Relaxed structures: CdS/MgSe on CdS(110)

Each layer is strained to the substrate's lattice, and an alloy is one quasirandom cell.

A superlattice of the two layers (Cd8Mg8S8Se8), relaxed in r2SCAN:
32
Lattice="4.1458 0 0 0 5.863 0 0 0 33.552" pbc="T T T"
S 2.073 4.339 0.979
Cd 0 5.817 1.017
S 0 1.416 3.095
Cd 2.073 2.889 3.073
S 2.073 4.348 5.159
Cd 0 5.82 5.175
Cd 2.073 2.892 7.245
S 0 1.42 7.255
S 2.073 4.352 9.329
Cd 0 5.824 9.338
S 0 1.416 11.424
Cd 2.073 2.888 11.408
S 2.073 4.348 13.488
Cd 0 5.82 13.51
S 0 1.407 15.604
Cd 2.073 2.886 15.566
Mg 0 0.07 17.639
Se 2.073 4.453 17.7
Se 0 1.498 19.769
Mg 2.073 2.986 19.793
Mg 0 0.054 21.887
Se 2.073 4.429 21.904
Se 0 1.493 24.005
Mg 2.073 2.981 24.015
Mg 0 0.05 26.12
Se 2.073 4.424 26.13
Se 0 1.497 28.231
Mg 2.073 2.985 28.248
Mg 0 0.054 30.342
Se 2.073 4.429 30.366
Se 0 1.522 32.435
Mg 2.073 3.002 32.496
